Relaxed structures from a DFT study of H on O's site in a stack of monoclinic HfO2(010) between TiN(001) electrodes with 3.7 more O per nm²

They can include metastable forms and reference structures, such as a clean host or a free molecule. Learned potentials proposed many of the starting structures, and made any amorphous part.

A periodic cell (HHf56N60O119Ti60), relaxed in r2SCAN:
296
Lattice="10.59 0 0 3.6134 10.0883 0 -0.6001 1.0899 30.2853" pbc="T T T"
N 8.74 0.372 0.041
N 4.659 1.228 0.099
N 11.122 2.076 0.095
N 7.003 2.909 0.102
N 2.914 3.775 0.06
N 9.376 4.562 0.121
N 11.78 6.23 0.077
N 7.644 7.109 0.093
N 3.506 7.991 0.068
N 9.998 8.775 0.137
N 5.888 9.68 0.085
N 5.286 5.452 0.159
N 6.707 0.81 2.127
N 2.589 1.661 2.122
Ti 11.123 2.078 2.149
N 9.069 2.487 2.126
N 4.952 3.33 2.123
N 11.441 4.168 2.126
N 3.22 5.87 2.125
N 9.695 6.677 2.12
N 5.582 7.558 2.111
N 12.053 8.366 2.115
N 7.949 9.219 2.145
N 3.83 10.069 2.123
Ti 8.759 0.378 2.155
Ti 4.652 1.214 2.181
Ti 7.01 2.924 2.188
Ti 2.896 3.764 2.17
Ti 9.382 4.576 2.182
N 7.323 5.012 2.151
Ti 5.28 5.45 2.197
Ti 11.755 6.258 2.18
Ti 7.635 7.116 2.192
Ti 3.521 7.981 2.171
Ti 9.996 8.784 2.19
Ti 5.89 9.662 2.17
Ti 5.58 7.557 4.23
Ti 12.055 8.388 4.238
N 8.757 0.393 4.271
Ti 6.704 0.808 4.287
N 4.644 1.234 4.277
Ti 2.583 1.663 4.26
N 11.123 2.079 4.277
Ti 9.074 2.482 4.258
N 7.012 2.911 4.282
Ti 4.953 3.331 4.251
N 2.901 3.761 4.266
Ti 11.442 4.17 4.303
N 9.38 4.589 4.275
Ti 7.321 5.003 4.305
N 5.269 5.441 4.275
Ti 3.217 5.867 4.284
N 11.747 6.279 4.268
Ti 9.686 6.688 4.263
N 7.634 7.116 4.267
N 3.523 7.969 4.266
N 10.003 8.796 4.281
Ti 7.951 9.226 4.295
N 5.891 9.647 4.266
Ti 3.832 10.076 4.325
Ti 5.269 5.44 6.35
Ti 7.621 7.112 6.343
Ti 8.748 0.387 6.39
N 6.697 0.807 6.429
Ti 4.637 1.252 6.373
N 2.583 1.661 6.433
Ti 11.124 2.102 6.412
N 9.072 2.491 6.439
Ti 7.006 2.896 6.376
N 4.953 3.338 6.406
Ti 2.912 3.773 6.361
N 11.441 4.196 6.421
Ti 9.377 4.586 6.364
N 7.32 4.999 6.431
N 3.21 5.878 6.416
Ti 11.742 6.306 6.356
N 9.683 6.691 6.414
N 5.58 7.547 6.394
Ti 3.526 7.974 6.365
N 12.055 8.388 6.418
Ti 10.005 8.791 6.37
N 7.953 9.225 6.424
Ti 5.906 9.63 6.363
N 3.838 10.074 6.404
N 2.907 3.783 8.414
N 5.261 5.45 8.447
N 11.72 6.335 8.45
N 7.616 7.101 8.382
Ti 3.819 10.021 8.428
N 8.763 0.379 8.453
N 4.626 1.237 8.46
N 7.001 2.872 8.478
Ti 11.483 4.267 8.539
N 9.391 4.574 8.464
Ti 3.249 5.965 8.544
N 3.528 8.005 8.453
N 9.999 8.777 8.492
N 5.905 9.655 8.453
Ti 6.738 0.839 8.565
Ti 2.565 1.62 8.563
N 0.548 2.112 8.589
Ti 9.121 2.516 8.607
Ti 4.855 3.352 8.644
Ti 7.285 4.942 8.573
Ti 9.632 6.649 8.557
Ti 5.68 7.527 8.64
Ti 7.957 9.266 8.558
Ti 11.982 8.372 8.702
O 4.804 3.299 10.465
O 11.787 4.366 10.51
O 7.292 4.557 10.487
O 3.206 6.342 10.47
O 9.258 6.661 10.451
O 5.774 7.61 10.45
O 8.162 9.314 10.516
H 3.57 9.842 10.508
O 6.954 0.867 10.581
O 2.305 1.53 10.635
O 9.262 2.245 10.577
O 11.784 8.585 10.62
Hf 0.62 2.563 11.214
Hf 6.427 2.733 11.376
Hf 9.794 8.373 11.415
Hf 4.167 7.945 11.482
Hf 12.363 10.471 11.666
Hf 7.107 10.478 11.89
Hf 2.573 5.178 11.983
Hf 8.112 5.621 11.969
O 5.128 1.476 12.495
O 10.416 1.365 12.63
O 5.616 9.129 12.731
O 4.174 6.49 12.779
O 9.606 6.793 12.815
O 1.176 3.838 12.943
O 2.955 9.033 12.893
O 10.976 9.254 12.936
O 7.731 1.672 13.014
O 6.555 4.062 12.96
O 9.129 4.251 13.005
O 8.34 9.129 13.047
O 3.79 4.051 13.113
O 12.211 6.451 13.189
O 6.883 6.575 13.194
O 2.55 1.405 13.392
Hf 5.272 5.344 14.02
Hf 10.589 5.405 14.007
Hf 4.453 10.402 14.01
Hf 9.708 10.509 14.014
Hf 7.923 3.217 14.445
Hf 12.333 8.187 14.429
Hf 2.594 3.11 14.512
Hf 7.059 8.178 14.452
O 6.208 2.119 15.126
O 0.881 2.024 15.191
O 5.382 7.093 15.168
O 10.714 7.103 15.208
O 9.344 4.525 15.52
O 3.18 9.531 15.459
O 5.848 9.544 15.534
O 8.501 9.597 15.522
O 11.138 9.594 15.53
O 1.382 4.528 15.551
O 4.06 4.516 15.57
O 6.707 4.55 15.569
O 8.829 2.057 15.859
O 2.721 7.09 15.853
O 8.026 7.116 15.864
O 3.557 2.06 15.951
Hf 5.267 3.135 16.632
Hf 10.544 3.128 16.6
Hf 4.41 8.156 16.587
Hf 9.721 8.194 16.595
Hf 2.66 5.399 17.038
Hf 7.119 10.429 17.047
Hf 12.402 10.451 17.034
Hf 7.962 5.415 17.053
O 5.226 1.408 17.738
O 10.494 1.415 17.731
O 4.361 6.466 17.743
O 9.661 6.476 17.737
O 1.227 4.01 18.076
O 6.525 4.022 18.095
O 3.028 9.052 18.13
O 5.678 9.054 18.068
O 10.981 9.068 18.069
O 3.877 4.01 18.169
O 9.164 4.017 18.154
O 8.333 9.047 18.154
O 2.572 1.409 18.513
O 7.865 1.428 18.498
O 1.721 6.465 18.494
O 7.013 6.473 18.496
Hf 5.298 5.403 19.201
Hf 10.597 5.403 19.192
Hf 4.46 10.441 19.184
Hf 9.764 10.446 19.202
Hf 2.597 3.136 19.628
Hf 7.894 3.148 19.637
Hf 7.054 8.191 19.626
Hf 12.352 8.183 19.623
O 0.881 2.07 20.322
O 6.18 2.078 20.333
O 5.344 7.117 20.328
O 10.635 7.122 20.319
O 1.374 4.52 20.744
O 4.027 4.535 20.673
O 9.325 4.536 20.673
O 3.189 9.573 20.655
O 5.829 9.569 20.733
O 8.48 9.584 20.663
O 11.132 9.572 20.737
O 6.673 4.529 20.76
O 3.528 2.082 21.09
O 8.849 2.08 21.069
O 2.701 7.111 21.068
O 7.996 7.122 21.071
Hf 10.538 3.138 21.781
Hf 5.231 3.152 21.789
Hf 4.392 8.183 21.77
Hf 9.695 8.186 21.779
Hf 2.634 5.397 22.219
Hf 7.937 5.435 22.228
Hf 7.083 10.45 22.214
Hf 12.393 10.469 22.217
O -0.11 1.45 22.967
O 5.146 1.475 22.964
O 4.321 6.485 22.956
O 9.625 6.502 22.963
O 1.21 3.993 23.286
O 3.841 4.005 23.298
O 6.49 4.03 23.308
O 9.168 4.052 23.319
O 5.649 9.045 23.253
O 3.004 9.07 23.283
O 8.302 9.074 23.261
O 10.965 9.066 23.261
O 7.809 1.5 23.587
O 1.637 6.486 23.59
O 6.961 6.492 23.639
O 2.505 1.399 23.678
Hf 9.778 10.459 24.32
Hf 5.283 5.417 24.369
Hf 10.604 5.397 24.381
Hf 4.431 10.382 24.378
Hf 2.616 3.089 24.807
Hf 7.93 3.202 24.798
Hf 7.102 8.221 24.818
Hf 12.381 8.165 24.801
O 5.489 7.006 25.638
O 10.772 7.101 25.637
O 6.409 1.942 25.687
O 8.587 9.524 25.73
O 1.051 1.814 25.821
O 3.998 4.456 25.768
O 3.253 9.318 25.794
O 11.209 9.682 25.834
O 1.352 4.341 25.89
O 9.361 4.568 25.858
O 5.819 9.513 25.858
O 9.037 2.09 26.04
O 6.691 4.447 26.05
O 2.786 6.79 25.988
O 8.214 7.074 26.023
O 3.651 2.02 26.287
Hf 9.784 8.356 26.829
Hf 5.218 3.134 26.942
Hf 4.264 7.98 26.859
Hf 10.497 3.152 27.196
Hf 7.952 1.046 27.409
Hf 2.537 5.25 27.39
Hf 8.122 5.579 27.359
Hf 5.916 10.884 27.403
O 9.894 1.267 28.236
O 11.18 5.066 28.212
O 6.334 2.022 28.278
O 1.716 2.62 28.25
O 8.71 3.766 28.27
O 4.153 4.287 28.31
O 5.023 9.107 28.333
O 11.078 9.36 28.296
O 6.515 6.04 28.368
O 3.063 6.972 28.365
O 9.106 7.245 28.363
O 7.518 10.353 28.378
Ti 10.934 5.281 30.114
Ti 3.146 11.137 30.145
Ti 6.616 6.122 30.18
Ti 7.457 10.292 30.184
Ti 6.128 1.942 30.273
Ti 1.955 2.692 30.27
Ti 8.495 3.644 30.265
Ti 4.34 4.374 30.277
Ti 2.678 7.003 30.254
Ti 9.053 7.682 30.26
Ti 5.014 8.728 30.262
Ti 11.402 9.392 30.258

A periodic cell (HHf56N60O119Ti60), relaxed in r2SCAN:
296
Lattice="10.59 0 0 3.6134 10.0883 0 -0.6001 1.0899 30.2853" pbc="T T T"
N 8.753 0.363 0.032
N 4.674 1.218 0.093
N 11.134 2.066 0.087
N 7.014 2.901 0.097
N 2.926 3.769 0.056
N 9.387 4.555 0.117
N 11.793 6.223 0.075
N 7.657 7.1 0.09
N 3.519 7.982 0.064
N 10.01 8.766 0.133
N 5.902 9.672 0.077
N 5.298 5.443 0.157
Ti 8.773 0.367 2.148
N 6.722 0.8 2.122
N 2.604 1.652 2.112
Ti 11.138 2.067 2.148
N 9.082 2.478 2.117
N 4.967 3.321 2.118
N 11.455 4.16 2.118
N 7.337 5.003 2.148
N 3.234 5.861 2.124
N 9.709 6.668 2.12
N 5.596 7.548 2.109
N 12.067 8.356 2.114
N 7.964 9.209 2.141
N 3.843 10.058 2.115
Ti 4.665 1.205 2.175
Ti 7.023 2.915 2.183
Ti 2.909 3.754 2.166
Ti 9.394 4.568 2.178
Ti 5.294 5.44 2.193
Ti 11.768 6.249 2.177
Ti 7.65 7.106 2.188
Ti 3.534 7.972 2.167
Ti 10.011 8.775 2.185
Ti 5.905 9.652 2.162
Ti 2.599 1.649 4.246
Ti 9.089 2.472 4.24
Ti 4.968 3.322 4.245
Ti 5.595 7.545 4.225
Ti 12.069 8.377 4.235
N 8.772 0.382 4.265
Ti 6.721 0.796 4.286
N 4.66 1.224 4.268
N 11.138 2.068 4.263
N 7.028 2.901 4.276
N 2.916 3.751 4.257
Ti 11.457 4.162 4.292
N 9.396 4.578 4.272
Ti 7.338 4.993 4.307
N 5.285 5.431 4.272
Ti 3.231 5.858 4.288
N 11.762 6.269 4.268
Ti 9.702 6.678 4.265
N 7.65 7.105 4.266
N 3.538 7.958 4.263
N 10.019 8.785 4.279
Ti 7.968 9.214 4.294
N 5.907 9.634 4.256
Ti 3.847 10.063 4.318
Ti 2.925 3.765 6.348
Ti 7.639 7.098 6.346
Ti 8.762 0.383 6.384
N 6.714 0.797 6.424
Ti 4.66 1.242 6.36
N 2.602 1.646 6.413
Ti 0.548 2.094 6.378
N 9.09 2.478 6.431
Ti 7.029 2.887 6.369
N 4.969 3.328 6.399
N 11.457 4.184 6.42
Ti 9.398 4.566 6.364
N 7.338 4.987 6.431
Ti 5.286 5.43 6.351
N 3.225 5.866 6.414
Ti 11.755 6.29 6.36
N 9.699 6.678 6.418
N 5.596 7.533 6.393
Ti 3.539 7.957 6.363
N 12.071 8.376 6.42
Ti 10.024 8.779 6.373
N 7.972 9.213 6.418
Ti 5.925 9.613 6.354
N 3.854 10.06 6.394
N 4.643 1.231 8.445
N 2.919 3.763 8.402
N 7.631 7.092 8.388
N 5.923 9.637 8.435
Ti 3.838 10.007 8.407
N 8.783 0.373 8.458
Ti 2.578 1.605 8.545
N 0.573 2.085 8.488
N 7.027 2.865 8.456
N 9.414 4.551 8.475
N 5.278 5.439 8.451
Ti 3.261 5.957 8.526
N 11.734 6.316 8.46
N 3.545 7.995 8.458
N 10.015 8.768 8.496
Ti 7.979 9.261 8.54
Ti 6.761 0.85 8.551
Ti 9.172 2.497 8.645
Ti 4.858 3.341 8.63
Ti 11.508 4.232 8.557
Ti 7.301 4.911 8.566
Ti 9.652 6.627 8.555
Ti 5.702 7.518 8.642
Ti 11.989 8.368 8.7
O 4.768 3.29 10.453
O 1.242 4.278 10.533
O 7.293 4.511 10.501
O 3.198 6.347 10.471
O 9.267 6.647 10.46
O 5.774 7.627 10.464
O 8.182 9.329 10.517
H 3.591 9.84 10.538
O 6.977 0.935 10.585
O 2.316 1.47 10.565
O 9.432 2.209 10.58
O 11.786 8.6 10.627
Hf 0.747 2.512 11.405
Hf 6.357 2.744 11.42
Hf 9.801 8.365 11.414
Hf 4.139 7.952 11.452
Hf 12.358 10.505 11.669
Hf 7.093 10.452 11.881
Hf 2.552 5.217 11.993
Hf 8.091 5.624 11.961
O 5.057 1.489 12.543
O 10.295 1.398 12.748
O 4.152 6.518 12.786
O 9.572 6.813 12.83
O 5.623 9.156 12.761
O 2.96 9.039 12.901
O 10.965 9.268 12.94
O 7.675 1.696 13.008
O 1.134 3.911 12.997
O 6.52 4.078 12.982
O 9.096 4.276 13.023
O 3.76 4.076 13.108
O 8.325 9.138 13.053
O 2.342 1.56 13.17
O 12.178 6.491 13.186
O 6.861 6.585 13.188
Hf 5.249 5.367 14.022
Hf 10.555 5.438 14.022
Hf 4.423 10.396 14.017
Hf 9.698 10.512 14.026
Hf 12.325 8.203 14.433
Hf 2.568 3.132 14.516
Hf 7.911 3.224 14.452
Hf 7.055 8.176 14.454
O 6.222 2.115 15.149
O 0.913 2.01 15.231
O 5.378 7.102 15.18
O 10.711 7.117 15.228
O 9.337 4.531 15.534
O 3.168 9.538 15.472
O 5.847 9.564 15.516
O 8.496 9.592 15.528
O 11.128 9.606 15.534
O 1.376 4.533 15.563
O 4.045 4.519 15.571
O 6.693 4.556 15.575
O 8.84 2.059 15.849
O 2.716 7.095 15.849
O 3.583 2.032 15.871
O 8.023 7.114 15.864
Hf 5.258 3.144 16.624
Hf 10.539 3.131 16.607
Hf 4.399 8.163 16.593
Hf 9.711 8.201 16.607
Hf 2.648 5.41 17.045
Hf 7.109 10.439 17.041
Hf 12.39 10.461 17.04
Hf 7.952 5.418 17.059
O 5.197 1.425 17.745
O 10.469 1.428 17.75
O 4.348 6.476 17.749
O 9.646 6.485 17.751
O 1.215 4.02 18.084
O 6.513 4.027 18.096
O 3.017 9.061 18.133
O 5.669 9.065 18.061
O 10.969 9.078 18.075
O 3.864 4.014 18.162
O 9.155 4.022 18.159
O 8.318 9.059 18.153
O 2.55 1.429 18.487
O 7.841 1.442 18.489
O 6.999 6.481 18.494
O 12.298 6.477 18.494
Hf 5.29 5.407 19.202
Hf 10.587 5.409 19.197
Hf 4.451 10.448 19.185
Hf 9.75 10.457 19.203
Hf 2.589 3.142 19.628
Hf 7.886 3.154 19.641
Hf 7.046 8.195 19.628
Hf 12.343 8.191 19.629
O 0.882 2.072 20.328
O 6.176 2.083 20.338
O 5.338 7.122 20.329
O 10.631 7.127 20.325
O 1.368 4.525 20.745
O 4.019 4.538 20.67
O 9.318 4.54 20.677
O 3.183 9.577 20.656
O 5.824 9.575 20.727
O 8.473 9.587 20.663
O 11.123 9.581 20.737
O 6.665 4.536 20.759
O 3.526 2.083 21.081
O 8.847 2.081 21.063
O 2.695 7.115 21.067
O 7.991 7.126 21.07
Hf 10.534 3.142 21.784
Hf 5.224 3.158 21.791
Hf 4.386 8.187 21.772
Hf 9.688 8.192 21.782
Hf 2.628 5.401 22.221
Hf 7.932 5.439 22.23
Hf 7.077 10.454 22.213
Hf 12.388 10.473 22.218
O -0.117 1.455 22.968
O 5.138 1.479 22.962
O 4.317 6.488 22.956
O 9.619 6.506 22.965
O 1.206 3.998 23.285
O 3.837 4.008 23.296
O 6.487 4.035 23.305
O 9.164 4.056 23.319
O 5.644 9.05 23.25
O 2.999 9.073 23.283
O 8.296 9.078 23.259
O 10.961 9.069 23.26
O 7.804 1.505 23.582
O 1.633 6.492 23.589
O 6.956 6.497 23.638
O 2.499 1.404 23.674
Hf 9.774 10.464 24.32
Hf 5.281 5.419 24.37
Hf 10.601 5.401 24.381
Hf 4.427 10.386 24.379
Hf 2.615 3.089 24.81
Hf 7.928 3.203 24.8
Hf 7.101 8.223 24.82
Hf 12.377 8.168 24.804
O 5.486 7.008 25.637
O 10.768 7.106 25.636
O 6.4 1.95 25.673
O 8.585 9.526 25.727
O 1.052 1.816 25.82
O 3.998 4.456 25.768
O 3.25 9.321 25.795
O 11.206 9.689 25.833
O 1.354 4.344 25.888
O 9.364 4.568 25.857
O 5.817 9.517 25.854
O 9.036 2.09 26.04
O 6.693 4.45 26.049
O 2.782 6.792 25.987
O 8.211 7.077 26.025
O 3.652 2.02 26.285
Hf 9.783 8.362 26.83
Hf 5.222 3.133 26.94
Hf 4.261 7.981 26.859
Hf 10.504 3.151 27.196
Hf 7.967 1.042 27.419
Hf 2.54 5.247 27.39
Hf 8.133 5.579 27.361
Hf 5.919 10.88 27.406
O 9.912 1.26 28.23
O 1.727 2.621 28.245
O 11.184 5.062 28.211
O 6.342 2.015 28.271
O 8.716 3.758 28.266
O 4.16 4.285 28.308
O 5.033 9.099 28.33
O 11.091 9.352 28.292
O 6.525 6.032 28.367
O 3.071 6.967 28.363
O 9.116 7.242 28.361
O 7.526 10.344 28.371
Ti 10.945 5.274 30.116
Ti 3.161 11.129 30.141
Ti 6.629 6.113 30.178
Ti 7.47 10.283 30.178
Ti 6.139 1.934 30.266
Ti 1.966 2.686 30.265
Ti 8.508 3.633 30.264
Ti 4.353 4.368 30.275
Ti 2.689 6.994 30.252
Ti 9.066 7.675 30.259
Ti 5.026 8.717 30.263
Ti 11.416 9.384 30.258

A periodic cell (HHf56N60O119Ti60), relaxed in r2SCAN:
296
Lattice="10.59 0 0 3.6134 10.0883 0 -0.6001 1.0899 30.2853" pbc="T T T"
N 8.745 0.355 0.043
N 4.666 1.208 0.099
N 11.126 2.056 0.092
N 7.006 2.893 0.105
N 2.919 3.762 0.064
N 9.378 4.548 0.123
N 11.786 6.216 0.078
N 7.649 7.091 0.096
N 3.509 7.975 0.071
N 10.002 8.758 0.143
N 5.893 9.663 0.086
N 5.29 5.433 0.162
N 6.713 0.79 2.13
N 2.595 1.641 2.116
N 9.073 2.468 2.121
N 4.958 3.311 2.124
N 11.446 4.151 2.12
N 3.225 5.852 2.129
N 9.7 6.659 2.128
N 5.587 7.538 2.116
N 12.057 8.347 2.124
N 7.955 9.198 2.15
N 3.834 10.047 2.124
Ti 8.765 0.357 2.157
Ti 4.656 1.193 2.183
Ti 11.129 2.055 2.154
Ti 7.015 2.905 2.19
Ti 2.9 3.746 2.172
Ti 9.386 4.558 2.184
N 7.328 4.994 2.157
Ti 5.285 5.432 2.198
Ti 11.758 6.24 2.182
Ti 7.64 7.097 2.194
Ti 3.526 7.964 2.175
Ti 10.003 8.766 2.194
Ti 5.895 9.639 2.168
Ti 2.592 1.636 4.248
Ti 9.078 2.462 4.242
Ti 4.961 3.309 4.249
Ti 5.583 7.534 4.23
N 8.763 0.371 4.272
Ti 6.71 0.785 4.293
N 4.652 1.211 4.276
N 11.129 2.056 4.266
N 7.02 2.889 4.285
N 2.907 3.737 4.26
Ti 11.446 4.152 4.29
N 9.386 4.567 4.28
Ti 7.329 4.982 4.318
N 5.275 5.419 4.278
Ti 3.22 5.846 4.297
N 11.752 6.256 4.272
Ti 9.691 6.668 4.272
N 7.639 7.094 4.28
N 3.529 7.946 4.276
Ti 12.061 8.362 4.255
N 10.009 8.773 4.289
Ti 7.96 9.2 4.305
N 5.897 9.622 4.263
Ti 3.837 10.048 4.329
Ti 2.917 3.74 6.345
Ti 8.75 0.382 6.389
N 6.705 0.782 6.436
Ti 4.653 1.227 6.367
N 2.594 1.632 6.415
Ti 0.536 2.079 6.376
N 9.079 2.467 6.438
Ti 7.019 2.872 6.38
N 4.962 3.312 6.405
N 11.445 4.167 6.424
Ti 9.384 4.551 6.372
N 7.328 4.975 6.443
Ti 5.282 5.414 6.356
N 3.214 5.848 6.404
Ti 11.736 6.269 6.364
N 9.684 6.666 6.428
Ti 7.622 7.087 6.365
N 5.581 7.521 6.406
Ti 3.535 7.944 6.377
N 12.062 8.362 6.439
Ti 10.01 8.767 6.384
N 7.963 9.197 6.429
Ti 5.92 9.601 6.362
N 3.844 10.047 6.4
N 4.635 1.215 8.448
N 2.911 3.744 8.404
N 11.71 6.29 8.443
N 7.604 7.085 8.42
N 5.914 9.627 8.43
Ti 3.833 10.025 8.404
N 8.776 0.37 8.46
N 0.561 2.067 8.481
N 7.019 2.845 8.48
N 9.405 4.537 8.483
N 5.267 5.421 8.458
Ti 3.248 5.886 8.48
N 3.531 7.984 8.526
N 10.017 8.753 8.545
Ti 6.756 0.825 8.568
Ti 2.576 1.598 8.559
Ti 4.858 3.317 8.644
Ti 11.486 4.203 8.578
Ti 7.285 4.911 8.575
Ti 9.653 6.616 8.57
Ti 11.998 8.351 8.644
Ti 7.965 9.238 8.556
Ti 9.158 2.481 8.674
Ti 5.665 7.524 8.681
O 3.074 6.171 10.39
O 2.326 1.44 10.549
O 4.776 3.256 10.462
O 1.206 4.214 10.541
O 7.297 4.516 10.505
O 9.284 6.663 10.461
O 5.574 7.724 10.484
O 8.159 9.308 10.524
H 3.607 9.903 10.537
O 6.964 0.863 10.614
O 9.433 2.199 10.598
O 11.981 8.55 10.642
Hf 3.767 7.899 11.194
Hf 6.377 2.737 11.432
Hf 9.827 8.391 11.407
Hf 0.778 2.47 11.465
Hf 8.773 0.424 11.683
Hf 7.119 10.465 11.901
Hf 2.528 5.164 12.012
Hf 8.106 5.635 11.959
O 5.058 1.511 12.577
O 4.14 6.512 12.624
O 10.268 1.39 12.795
O 9.609 6.818 12.805
O 3.03 9.011 12.872
O 5.81 9.247 12.935
O 11.028 9.274 12.925
O 7.669 1.718 13.002
O 1.109 3.932 13.021
O 6.51 4.098 12.97
O 9.09 4.293 13.035
O 8.435 9.128 13.022
O 2.275 1.658 13.082
O 3.761 4.068 13.113
O 12.202 6.493 13.193
O 6.882 6.608 13.172
Hf 5.223 5.438 13.949
Hf 10.554 5.46 14.03
Hf 4.462 10.393 14.026
Hf 9.742 10.518 14.027
Hf 7.06 8.226 14.421
Hf 12.355 8.211 14.422
Hf 2.569 3.15 14.53
Hf 7.903 3.252 14.459
O 5.359 7.147 15.126
O 0.94 2.009 15.246
O 6.239 2.122 15.157
O 10.724 7.142 15.22
O 9.342 4.548 15.539
O 3.177 9.549 15.457
O 8.499 9.615 15.507
O 11.142 9.619 15.522
O 1.38 4.546 15.571
O 4.049 4.551 15.551
O 6.692 4.582 15.565
O 5.849 9.58 15.575
O 8.851 2.076 15.843
O 3.599 2.044 15.857
O 2.726 7.11 15.853
O 8.019 7.135 15.868
Hf 10.543 3.14 16.607
Hf 5.266 3.175 16.604
Hf 4.415 8.179 16.594
Hf 9.709 8.212 16.596
Hf 2.661 5.425 17.041
Hf 7.954 5.441 17.049
Hf 7.12 10.457 17.049
Hf 12.396 10.475 17.032
O 5.207 1.451 17.741
O 4.371 6.485 17.737
O 9.659 6.499 17.742
O 10.473 1.439 17.751
O 1.222 4.03 18.085
O 6.52 4.042 18.09
O 3.023 9.072 18.124
O 5.675 9.072 18.086
O 8.325 9.077 18.148
O 10.973 9.092 18.066
O 3.87 4.029 18.156
O 9.162 4.037 18.157
O 2.552 1.445 18.485
O 7.849 1.454 18.485
O 1.72 6.486 18.496
O 7.013 6.491 18.503
Hf 5.299 5.417 19.2
Hf 10.592 5.42 19.191
Hf 4.455 10.458 19.185
Hf 9.755 10.473 19.193
Hf 2.594 3.157 19.625
Hf 7.892 3.168 19.634
Hf 7.049 8.21 19.627
Hf 12.345 8.204 19.622
O 0.888 2.083 20.329
O 6.182 2.094 20.336
O 5.342 7.131 20.33
O 10.633 7.139 20.319
O 1.372 4.536 20.745
O 4.024 4.548 20.668
O 9.323 4.551 20.675
O 3.185 9.587 20.652
O 5.825 9.587 20.735
O 8.476 9.599 20.66
O 11.126 9.592 20.734
O 6.67 4.545 20.758
O 3.53 2.093 21.08
O 8.85 2.093 21.061
O 2.695 7.127 21.068
O 7.992 7.138 21.075
Hf 5.229 3.165 21.787
Hf 10.537 3.151 21.78
Hf 4.388 8.196 21.77
Hf 9.691 8.201 21.776
Hf 2.632 5.411 22.218
Hf 7.936 5.448 22.227
Hf 7.081 10.463 22.212
Hf 12.389 10.483 22.214
O -0.115 1.463 22.968
O 5.141 1.489 22.965
O 4.319 6.496 22.956
O 9.623 6.514 22.963
O 1.209 4.004 23.286
O 3.839 4.017 23.297
O 6.489 4.04 23.306
O 9.166 4.063 23.32
O 2.999 9.082 23.281
O 5.645 9.055 23.253
O 8.298 9.087 23.259
O 10.962 9.076 23.259
O 7.804 1.511 23.584
O 1.635 6.496 23.591
O 6.958 6.501 23.64
O 2.5 1.409 23.675
Hf 9.773 10.467 24.319
Hf 5.281 5.425 24.368
Hf 10.601 5.406 24.38
Hf 4.426 10.391 24.377
Hf 2.616 3.095 24.807
Hf 7.93 3.208 24.798
Hf 7.1 8.227 24.817
Hf 12.376 8.174 24.801
O 5.485 7.011 25.639
O 10.767 7.109 25.637
O 6.409 1.947 25.687
O 8.583 9.529 25.728
O 1.053 1.818 25.822
O 3.999 4.462 25.771
O 3.249 9.325 25.793
O 11.203 9.688 25.834
O 1.353 4.344 25.89
O 9.364 4.572 25.86
O 5.815 9.517 25.854
O 9.037 2.093 26.04
O 6.693 4.451 26.048
O 2.779 6.798 25.99
O 8.207 7.08 26.029
O 3.654 2.024 26.287
Hf 9.778 8.36 26.831
Hf 5.222 3.139 26.943
Hf 4.26 7.986 26.858
Hf 10.502 3.148 27.197
Hf 7.952 1.045 27.407
Hf 2.54 5.252 27.387
Hf 8.13 5.578 27.361
Hf 5.927 10.88 27.401
O 9.894 1.257 28.234
O 11.187 5.055 28.215
O 6.334 2.017 28.278
O 1.718 2.605 28.253
O 8.714 3.759 28.27
O 4.15 4.28 28.313
O 5.028 9.102 28.334
O 11.08 9.356 28.296
O 6.52 6.022 28.37
O 3.069 6.968 28.367
O 9.114 7.237 28.364
O 7.526 10.336 28.377
Ti 10.94 5.265 30.121
Ti 3.15 11.122 30.135
Ti 6.621 6.103 30.18
Ti 7.463 10.274 30.183
Ti 6.131 1.927 30.272
Ti 1.958 2.673 30.27
Ti 8.501 3.627 30.268
Ti 4.343 4.361 30.281
Ti 2.681 6.987 30.254
Ti 9.058 7.665 30.265
Ti 5.018 8.711 30.269
Ti 11.408 9.377 30.258
